Relaxed structures: In(101) on NbN(001) (rock salt structure)

The metal film is strained to fit the substrate, and the learned potential PET-MAD placed it. DFT then relaxed the substrate's upper half and the film's two nearest planes, with the rest of the film rigid.

The substrate's slab alone (40 N and 40 Nb atoms), relaxed in r2SCAN+rVV10:
80
Lattice="3.1134 6.2269 0 -12.4538 6.2269 0 0 0 28.7922" pbc="T T F"
N -1.573 1.564 5.5
N -7.8 4.677 5.5
N -4.687 4.677 5.5
N -1.573 4.677 5.5
N 1.54 4.677 5.5
N -10.914 7.791 5.5
N -7.8 7.791 5.5
N -4.687 7.791 5.5
N -1.573 7.791 5.5
N -7.8 10.904 5.5
Nb -3.132 3.12 5.794
Nb -0.018 3.12 5.794
Nb -9.359 6.233 5.794
Nb -6.245 6.233 5.794
Nb -3.132 6.233 5.794
Nb -0.018 6.233 5.794
Nb 3.095 6.233 5.794
Nb -9.359 9.347 5.794
Nb -6.245 9.346 5.794
Nb -3.132 9.347 5.794
N 0 0 7.847
Nb -1.557 1.557 7.847
N -6.227 3.114 7.847
N -3.114 3.114 7.847
N 0 3.114 7.847
Nb -7.784 4.67 7.847
Nb -4.67 4.67 7.847
Nb -1.557 4.67 7.847
Nb 1.557 4.67 7.847
N -9.34 6.227 7.847
N -6.227 6.227 7.847
N -3.114 6.227 7.847
N 0 6.227 7.847
Nb -10.897 7.784 7.847
Nb -7.784 7.784 7.847
Nb -4.67 7.784 7.847
Nb -1.557 7.784 7.847
N -9.34 9.34 7.847
N -6.227 9.34 7.847
Nb -7.784 10.897 7.847
N -1.691 1.606 10.045
N -1.643 4.643 10.049
N 1.679 4.62 10.049
N -4.677 4.753 10.038
N -7.765 7.697 10.037
N -1.483 7.667 10.036
N -7.865 11.031 10.033
Nb -3.263 3.127 10.126
N -7.755 4.612 10.072
N -10.812 7.816 10.051
N -4.712 7.85 10.076
Nb -9.185 9.333 10.132
Nb -0.047 0.153 10.206
Nb -6.122 3.083 10.17
Nb -0.005 3.107 10.151
Nb 0.036 6.079 10.204
Nb -9.334 6.179 10.222
Nb -3.126 6.286 10.227
Nb -6.346 9.386 10.167
Nb -6.223 6.218 10.251
Nb -1.495 1.51 12.138
Nb -1.495 4.739 12.143
Nb 1.497 4.719 12.137
Nb -10.959 7.719 12.145
Nb -1.645 7.752 12.139
Nb -7.705 10.92 12.136
N -3.117 3.113 12.247
Nb -7.796 4.727 12.161
Nb -4.719 4.712 12.154
Nb -7.762 7.732 12.15
Nb -4.643 7.734 12.165
N -9.344 9.34 12.266
N -6.2 9.327 12.41
N -3.145 9.353 12.438
N -0.002 3.117 12.454
N -3.123 6.169 12.534
N -9.341 6.269 12.533
N -0.005 6.304 12.495
N -9.336 12.383 12.499
N -6.227 6.239 12.566

The strained film alone (40 In atoms), relaxed in r2SCAN+rVV10:
40
Lattice="3.1134 6.2269 0 -12.4538 6.2269 0 0 0 28.7922" pbc="T T F"
In -1.74 4.349 15.123
In -7.702 5.266 15.131
In -9.544 7.995 15.129
In -6.352 8.356 15.136
In -7.795 11.181 15.104
In -0.308 1.507 15.229
In 1.45 4.662 15.209
In -0.359 7.364 15.196
In -4.956 3.911 15.255
In -3.592 7.031 15.302
In -6.235 6.541 17.716
In -4.785 9.608 17.683
In 1.302 2.745 17.835
In -9.389 6.226 17.81
In -7.966 9.324 17.781
In -1.981 2.328 17.852
In -3.601 5.005 17.86
In -0.365 5.461 17.885
In -2.115 8.15 17.852
In -9.493 12.119 17.863
In -3.776 2.74 20.369
In -0.351 3.363 20.369
In -9.069 4.608 20.369
In -5.644 5.231 20.369
In -2.219 5.853 20.369
In 1.205 6.476 20.369
In -10.937 7.099 20.369
In -7.512 7.721 20.369
In -4.088 8.344 20.369
In -9.38 10.212 20.369
In -0.409 1.373 23.068
In -5.702 3.242 23.068
In -2.277 3.864 23.068
In 1.148 4.487 23.068
In -7.57 5.732 23.068
In -4.145 6.355 23.068
In -0.72 6.978 23.068
In -9.438 8.223 23.068
In -6.013 8.846 23.068
In -7.881 11.337 23.068

The substrate's slab alone (40 N and 40 Nb atoms), relaxed in r2SCAN+rVV10:
80
Lattice="3.1134 6.2269 0 -12.4538 6.2269 0 0 0 28.7922" pbc="T T F"
N -1.573 1.564 5.5
N -7.8 4.677 5.5
N -4.687 4.677 5.5
N -1.573 4.677 5.5
N 1.54 4.677 5.5
N -10.914 7.791 5.5
N -7.8 7.791 5.5
N -4.687 7.791 5.5
N -1.573 7.791 5.5
N -7.8 10.904 5.5
Nb -3.132 3.12 5.794
Nb -0.018 3.12 5.794
Nb -9.359 6.233 5.794
Nb -6.245 6.233 5.794
Nb -3.132 6.233 5.794
Nb -0.018 6.233 5.794
Nb 3.095 6.233 5.794
Nb -9.359 9.347 5.794
Nb -6.245 9.346 5.794
Nb -3.132 9.347 5.794
N 0 0 7.847
Nb -1.557 1.557 7.847
N -6.227 3.114 7.847
N -3.114 3.114 7.847
N 0 3.114 7.847
Nb -7.784 4.67 7.847
Nb -4.67 4.67 7.847
Nb -1.557 4.67 7.847
Nb 1.557 4.67 7.847
N -9.34 6.227 7.847
N -6.227 6.227 7.847
N -3.114 6.227 7.847
N 0 6.227 7.847
Nb -10.897 7.784 7.847
Nb -7.784 7.784 7.847
Nb -4.67 7.784 7.847
Nb -1.557 7.784 7.847
N -9.34 9.34 7.847
N -6.227 9.34 7.847
Nb -7.784 10.897 7.847
N -1.585 1.558 10.05
N -7.81 4.672 10.05
N -4.699 4.671 10.05
N -1.583 4.673 10.05
N 1.529 4.672 10.05
N -10.923 7.786 10.05
N -7.812 7.785 10.05
N -4.698 7.785 10.05
N -1.584 7.786 10.05
N -7.812 10.898 10.05
Nb -3.14 3.115 10.191
Nb -0.029 3.112 10.191
Nb -9.37 6.226 10.191
Nb -6.254 6.229 10.191
Nb -3.142 6.226 10.191
Nb -0.028 6.227 10.192
Nb 3.086 6.228 10.191
Nb -9.368 9.342 10.192
Nb -6.255 9.341 10.191
Nb -3.142 9.34 10.192
Nb -1.56 1.552 12.153
Nb -7.787 4.666 12.153
Nb -4.673 4.666 12.153
Nb -1.561 4.666 12.154
Nb 1.553 4.666 12.153
Nb -10.901 7.779 12.153
Nb -7.787 7.779 12.153
Nb -4.674 7.779 12.154
Nb -1.56 7.779 12.153
Nb -7.787 10.893 12.154
N -3.117 3.111 12.476
N -0.004 3.111 12.476
N -9.344 6.225 12.476
N -6.231 6.224 12.476
N -3.117 6.224 12.476
N -0.004 6.224 12.476
N 3.11 6.224 12.476
N -9.344 9.338 12.476
N -6.231 9.338 12.477
N -3.117 9.338 12.476

The strained film alone (40 In atoms), relaxed in r2SCAN+rVV10:
40
Lattice="3.1134 6.2269 0 -12.4538 6.2269 0 0 0 28.7922" pbc="T T F"
In 0.142 1.931 14.835
In -5.151 3.799 14.835
In -1.726 4.422 14.835
In 1.699 5.045 14.835
In -10.444 5.667 14.835
In -7.019 6.29 14.835
In -3.594 6.913 14.835
In -0.169 7.535 14.835
In -8.887 8.781 14.835
In -5.462 9.404 14.835
In -1.841 2.361 17.468
In -7.134 4.229 17.468
In -3.709 4.852 17.468
In -0.284 5.474 17.468
In -9.002 6.72 17.468
In -5.577 7.342 17.468
In -2.152 7.965 17.468
In -10.87 9.211 17.468
In -7.445 9.833 17.468
In -9.313 12.324 17.468
In -3.715 2.913 19.979
In -0.29 3.535 19.979
In -9.008 4.781 19.979
In -5.583 5.403 19.979
In -2.158 6.026 19.979
In 1.266 6.649 19.979
In -10.876 7.271 19.979
In -7.451 7.894 19.979
In -4.026 8.517 19.979
In -9.319 10.385 19.979
In -0.348 1.546 22.678
In -5.641 3.414 22.678
In -2.216 4.037 22.678
In 1.209 4.66 22.678
In -7.509 5.905 22.678
In -4.084 6.528 22.678
In -0.659 7.15 22.678
In -9.377 8.396 22.678
In -5.952 9.018 22.678
In -7.82 11.509 22.678
